Relaxed structures from a DFT study of one Nb atom on free-standing pristine monolayer 1T-TiS2

They can include metastable forms and reference structures, such as a clean host or a free molecule. Learned potentials proposed many of the starting structures, and made any amorphous part.

A slab (NbS32Ti16, net moment 2 μB), relaxed in r2SCAN+rVV10:
49
Lattice="13.645 0 0 -6.8225 11.8169 0 0 0 17" pbc="T T F"
S 11.042 2.475 6.547
S 2.524 11.357 6.546
S 0.85 2.451 6.621
S 4.301 2.481 6.556
S 7.671 2.464 6.6
S -0.858 5.413 6.573
S 2.564 5.413 6.578
S 5.972 5.375 6.557
S 9.37 5.372 6.559
S -2.567 8.375 6.614
S 0.852 8.377 6.573
S 4.272 8.378 6.621
S 7.678 8.35 6.612
S -4.246 11.332 6.612
S 5.935 11.345 6.603
S -0.82 11.356 6.558
Ti 2.681 1.542 7.908
Ti 12.665 1.549 7.922
Ti 5.975 7.247 7.908
Ti 9.389 7.242 7.923
Ti -2.431 10.406 7.922
Ti 4.138 10.416 7.921
Ti 7.654 10.352 7.925
Ti 9.341 1.5 8.042
Ti -2.542 4.437 8.019
Ti 0.844 4.442 7.973
Ti 4.238 4.446 8.027
Ti -0.849 7.383 7.979
Ti 2.546 7.388 7.973
Ti 0.855 10.322 8.019
Ti 6.021 1.499 8.053
Ti 7.682 4.377 8.055
S 4.269 0.498 9.394
S 11.069 0.502 9.399
S 2.562 3.444 9.401
S 5.964 3.449 9.444
S -0.858 3.453 9.402
S -2.561 6.399 9.408
S 0.85 6.403 9.399
S 4.268 6.399 9.401
S 7.673 6.394 9.395
S -0.853 9.359 9.408
S 2.55 9.357 9.402
S 7.671 0.49 9.451
S 0.836 0.61 9.528
S 9.381 3.452 9.451
S -4.159 9.294 9.535
S 5.86 9.311 9.528
Nb -5.966 10.338 10.454

A slab (NbS32Ti16, net moment 3 μB), relaxed in r2SCAN+rVV10:
49
Lattice="13.645 0 0 -6.8225 11.8169 0 0 0 17" pbc="T T F"
S 4.266 2.463 6.592
S 7.666 2.458 6.595
S 2.548 5.421 6.634
S 5.962 5.414 6.595
S 9.384 5.419 6.627
S 7.679 8.383 6.649
S -0.854 11.316 6.634
S 0.832 2.455 6.661
S 11.098 2.46 6.651
S -0.854 5.425 6.655
S -2.553 8.366 6.655
S 0.851 8.37 6.656
S 4.253 8.39 6.659
S -4.279 11.311 6.658
S 2.57 11.309 6.659
S 5.958 11.318 6.71
Ti 2.638 1.523 7.977
Ti 5.984 1.467 8.041
Ti 9.321 1.484 7.986
Ti 0.856 4.447 8.043
Ti 7.68 4.44 8.039
Ti 11.069 4.423 8.046
Ti 4.258 4.452 8.041
Ti 5.947 7.338 7.987
Ti 2.568 7.404 8.035
Ti 9.371 7.377 8.045
Ti -2.541 10.336 8.043
Ti 0.873 10.341 8.034
Ti -0.859 1.5 8.072
Ti -0.86 7.379 8.084
Ti -5.951 10.324 8.073
Ti 4.295 10.357 8.152
S 4.276 0.506 9.441
S 5.968 3.448 9.429
S 2.577 3.452 9.441
S 9.357 3.465 9.438
S 7.677 6.374 9.439
S 7.653 0.503 9.452
S -0.861 3.45 9.482
S -2.57 6.396 9.465
S 0.858 6.394 9.464
S 4.262 6.378 9.452
S -4.265 9.349 9.483
S 2.542 9.348 9.502
S -0.856 9.368 9.463
S 0.969 0.557 9.554
S 10.937 0.596 9.566
S 5.987 9.179 9.562
Nb 5.941 11.312 10.408

A slab (NbS32Ti16, net moment 3 μB), relaxed in r2SCAN+rVV10:
49
Lattice="13.645 0 0 -6.8225 11.8169 0 0 0 17" pbc="T T F"
S 4.261 2.47 6.594
S 7.673 2.47 6.594
S 2.548 5.423 6.634
S 5.969 5.414 6.592
S 9.387 5.422 6.634
S -4.273 11.315 6.649
S -0.855 11.32 6.627
S 0.83 2.462 6.658
S 11.106 2.46 6.657
S -0.854 5.418 6.655
S -2.553 8.368 6.655
S 0.844 8.368 6.655
S 4.258 8.392 6.662
S 7.678 8.391 6.658
S 2.565 11.315 6.65
S 5.968 11.338 6.71
Ti 2.587 1.522 7.986
Ti 5.966 1.47 8.038
Ti 9.344 1.523 7.982
Ti 0.841 4.413 8.034
Ti 4.243 4.426 8.04
Ti 7.691 4.428 8.04
Ti 11.093 4.41 8.032
Ti 5.968 7.295 7.978
Ti -4.252 7.375 8.044
Ti 2.545 7.375 8.044
Ti -2.556 10.355 8.046
Ti 0.848 10.356 8.045
Ti -0.854 7.392 8.083
Ti -5.947 10.331 8.072
Ti 4.24 10.334 8.074
Ti 12.792 1.443 8.152
S 4.288 0.504 9.439
S 7.647 0.505 9.437
S 5.967 3.447 9.428
S 4.267 6.382 9.442
S 7.669 6.383 9.441
S -0.856 3.464 9.501
S 2.576 3.46 9.452
S 9.36 3.46 9.45
S -2.572 6.398 9.463
S 0.86 6.4 9.464
S -4.26 9.359 9.483
S -0.854 9.368 9.465
S 2.55 9.361 9.483
S 1.012 0.565 9.561
S 10.921 0.571 9.564
S 5.971 9.222 9.555
Nb 5.964 11.356 10.408

A slab (NbS32Ti16, net moment 2 μB), relaxed in r2SCAN+rVV10:
49
Lattice="13.645 0 0 -6.8225 11.8169 0 0 0 17" pbc="T T F"
S 11.017 2.474 6.546
S -0.932 5.409 6.547
S 4.247 2.449 6.61
S 0.782 2.463 6.603
S 7.674 2.473 6.558
S 2.52 5.386 6.621
S 5.972 5.414 6.555
S 9.343 5.398 6.6
S -2.603 8.306 6.558
S 0.813 8.347 6.572
S 4.235 8.347 6.577
S 7.643 8.309 6.555
S -4.296 11.285 6.611
S -0.896 11.309 6.612
S 2.524 11.311 6.571
S 5.942 11.312 6.621
Ti 2.503 1.469 7.927
Ti 6.063 1.523 7.918
Ti 12.631 1.532 7.922
Ti 0.691 4.482 7.923
Ti 4.352 4.476 7.909
Ti -2.587 10.175 7.918
Ti 7.646 10.181 7.909
Ti 9.349 1.439 8.018
Ti 11.013 4.434 8.044
Ti -0.87 7.371 8.019
Ti 2.516 7.375 7.974
Ti 5.91 7.38 8.025
Ti 0.823 10.317 7.977
Ti 4.217 10.321 7.973
Ti 7.692 4.433 8.053
Ti 9.353 7.31 8.053
S 7.64 0.475 9.405
S 11.042 0.474 9.402
S -0.904 3.436 9.4
S 5.94 3.431 9.393
S 0.812 6.388 9.403
S 4.234 6.378 9.401
S 7.636 6.383 9.443
S -4.3 9.328 9.393
S -0.891 9.333 9.405
S 2.52 9.337 9.398
S 5.94 9.333 9.401
S 0.709 0.429 9.527
S 4.335 0.411 9.531
S 9.342 3.423 9.451
S 2.507 3.542 9.527
S -2.593 6.386 9.451
Nb 2.529 1.454 10.453

A slab (NbS32Ti16, net moment 1 μB), relaxed in r2SCAN+rVV10:
49
Lattice="13.645 0 0 -6.8225 11.8169 0 0 0 17" pbc="T T F"
S 7.571 7.96 6.705
S -3.961 11.62 6.705
S 9.351 5.285 7.022
S -0.897 5.415 7.013
S 2.546 5.423 7.004
S -2.639 8.417 6.962
S 0.832 8.409 7.013
S -0.754 11.415 7.022
S 0.833 2.454 7.107
S 4.346 2.505 7.089
S 5.973 5.324 7.089
S 4.261 8.391 7.107
S 7.751 2.418 7.167
S 11.092 2.42 7.172
S 2.597 11.341 7.172
Ti -5.439 10.033 7.359
S 6.151 11.22 7.421
Ti 9.327 7.214 8.316
Ti -2.437 10.472 8.316
Ti 0.835 4.535 8.417
Ti 2.46 7.349 8.417
Ti -0.951 7.442 8.353
Ti 2.64 1.62 8.459
Ti -2.555 4.437 8.497
Ti 4.256 4.436 8.474
Ti 5.886 7.243 8.458
Ti 0.849 10.334 8.497
Ti 6.05 1.508 8.571
Ti -0.818 1.7 8.61
Ti 7.688 4.346 8.571
Ti 4.088 10.198 8.609
Ti 9.46 1.431 8.658
S -4.576 9.535 9.484
Nb 6.957 10.754 9.617
S 4.237 0.465 9.842
S 0.777 6.445 9.835
S 7.685 6.439 9.842
S -2.614 6.486 9.809
S -0.955 9.361 9.809
S 2.557 3.537 9.865
S 4.185 6.357 9.865
S 11.229 0.41 10.01
S 7.679 0.462 9.982
S 5.964 3.45 9.961
S 9.409 3.459 9.982
S -0.842 3.604 9.963
S 2.428 9.267 9.963
S 0.959 0.986 10.295
S 5.595 9.016 10.295

A slab (NbS32Ti16, net moment 3 μB), relaxed in r2SCAN+rVV10:
49
Lattice="13.645 0 0 -6.8225 11.8169 0 0 0 17" pbc="T T F"
Ti -4.329 9.389 6.927
S -2.401 8.269 7.042
S 7.377 8.3 6.961
S 5.737 11.46 7.001
S -4.337 11.613 6.973
S 9.351 5.334 7.13
S -0.801 11.393 7.13
S 4.245 2.534 7.201
S 7.644 2.479 7.186
S 11.002 2.492 7.16
S 0.783 2.551 7.171
S -0.859 5.402 7.207
S 2.519 5.438 7.221
S 5.9 5.398 7.201
S 0.857 8.383 7.206
S 4.148 8.386 7.169
S 2.488 11.383 7.16
Nb 7.308 10.546 8.478
Ti 9.315 1.514 8.645
Ti 12.682 1.546 8.595
Ti 2.467 1.62 8.576
Ti 5.959 1.562 8.613
Ti 11.102 4.331 8.622
Ti 0.825 4.442 8.626
Ti 7.601 4.407 8.613
Ti 4.225 4.455 8.612
Ti 9.426 7.048 8.63
Ti -0.742 7.319 8.621
Ti 2.532 7.405 8.625
Ti 5.8 7.396 8.573
Ti 0.941 10.375 8.622
Ti 4.144 10.4 8.592
Ti -2.254 10.482 8.631
S -4.304 9.375 9.346
S 4.199 0.515 9.957
S 7.64 0.527 10.032
S 11.039 0.517 10.021
S 0.793 0.556 9.992
S 9.335 3.459 10.032
S -2.549 6.396 10.024
S 4.219 6.429 10.048
S 7.625 6.451 9.95
S -0.85 9.351 10.018
S 5.883 9.374 9.995
S -0.887 3.466 10.063
S 2.514 3.474 10.05
S 5.921 3.476 10.057
S 0.836 6.409 10.073
S 2.521 9.374 10.061

A slab (NbS32Ti16, net moment 3 μB), relaxed in r2SCAN+rVV10:
49
Lattice="13.645 0 0 -6.8225 11.8169 0 0 0 17" pbc="T T F"
S 5.566 11.279 6.403
S 7.762 7.732 6.798
S 4.23 8.185 6.973
S 2.372 11.44 7.122
S 0.753 8.394 7.221
S 5.948 5.194 7.268
S 2.497 5.316 7.338
S 7.612 2.405 7.391
S 9.397 5.218 7.351
S -0.882 5.43 7.439
S -2.71 8.471 7.4
S -0.998 11.348 7.415
S -4.445 11.548 7.438
S 4.153 2.438 7.54
S 11.185 2.551 7.577
S 0.682 2.417 7.694
Ti -5.253 9.49 8.042
Ti 4.16 10.269 8.117
Nb 6.863 11.69 8.222
Ti 6.028 7.278 8.399
Ti 2.575 7.436 8.52
Ti 0.884 10.353 8.637
Ti 9.356 1.504 8.741
Ti -0.84 7.417 8.723
Ti 7.638 4.343 8.826
Ti 4.252 4.465 8.809
Ti 9.472 7.061 8.794
Ti 5.924 1.47 8.885
Ti 11 4.544 8.925
Ti 0.836 4.662 8.888
Ti -2.418 10.292 8.995
Ti 2.494 1.691 9.177
S 6.328 9.547 9.316
Ti -0.986 2.074 9.374
S 11.236 0.249 9.811
S 2.712 9.401 9.87
S 4.327 6.565 9.974
S 7.57 6.401 10.06
S -4.293 9.23 10.107
S 7.745 0.444 10.169
S 0.924 6.616 10.156
S -0.739 9.384 10.221
S 4.24 0.478 10.326
S 9.33 3.383 10.262
S 5.946 3.458 10.259
S -2.507 6.497 10.291
S 2.584 3.666 10.369
S 0.75 0.744 10.48
S -0.852 3.917 10.597

A slab (NbS32Ti16, net moment 2 μB), relaxed in r2SCAN+rVV10:
49
Lattice="13.645 0 0 -6.8225 11.8169 0 0 0 17" pbc="T T F"
Nb 0.866 0.489 6.828
S 0.651 2.767 6.857
S 5.612 11.345 6.861
S 10.851 2.599 7.069
S 4.343 2.459 7.181
S 7.642 2.483 7.229
S 5.984 5.405 7.232
S 9.344 5.436 7.228
S -0.895 5.49 7.217
S 2.578 5.451 7.213
S 4.243 8.336 7.213
S 7.714 8.303 7.184
S -3.968 11.153 7.17
S 2.475 11.324 7.216
S -2.51 8.311 7.277
S 0.839 8.378 7.266
S -0.776 11.311 7.276
Ti 12.53 1.629 8.359
Ti 9.34 1.522 8.65
Ti 4.253 4.442 8.638
Ti 11.029 4.444 8.649
Ti 0.767 4.589 8.588
Ti 2.567 7.378 8.638
Ti 5.95 7.395 8.637
Ti 4.083 10.337 8.59
Ti 2.922 1.456 8.677
Ti 6.116 1.466 8.685
Ti 7.618 4.464 8.696
Ti -4.185 7.263 8.687
Ti -0.855 7.43 8.69
Ti -5.773 10.039 8.677
Ti -2.461 10.281 8.733
Ti 0.812 10.319 8.691
S 0.804 0.523 9.29
S 11.099 0.514 9.922
S -0.867 3.426 9.922
S 2.519 3.389 9.929
S 5.995 9.418 9.929
S 4.261 6.402 10.049
S 4.361 0.457 10.134
S 7.694 0.508 10.113
S 9.382 3.445 10.072
S 5.957 3.466 10.077
S -2.564 6.377 10.113
S 0.87 6.374 10.082
S 7.653 6.403 10.076
S -4.187 9.291 10.132
S 2.589 9.353 10.081
S -0.776 9.312 10.172
